Relaxed crystal structures

Ni5InAl4 (P4/mmm), relaxed in r2SCAN:
{"group": "P4/mmm", "cell": {"a": 2.898, "c": 14.777}, "sites": [["Ni", "1a", 0, 0, 0], ["Ni", "2g", 0, 0, 0.1908], ["Ni", "2g", 0, 0, 0.3781], ["In", "1d", 0.5, 0.5, 0.5], ["Al", "2h", 0.5, 0.5, 0.0954], ["Al", "2h", 0.5, 0.5, 0.2869]]}

LaAlGe2 (P-3m1), relaxed in r2SCAN:
{"group": "P-3m1", "cell": {"a": 4.308, "c": 11.472}, "sites": [["La", "2c", 0, 0, 0.1853], ["Al", "2d", "1/3", "2/3", 0.4173], ["Ge", "2d", "1/3", "2/3", 0.0124], ["Ge", "2d", "1/3", "2/3", 0.6417]]}

La2Al2Ge3 (R-3m), relaxed in r2SCAN:
{"group": "R-3m", "cell": {"a": 4.296, "c": 32.593}, "sites": [["Ge", "3a", 0, 0, 0], ["La", "6c", 0, 0, 0.3877], ["Ge", "6c", 0, 0, 0.2174], ["Al", "6c", 0, 0, 0.1377]]}
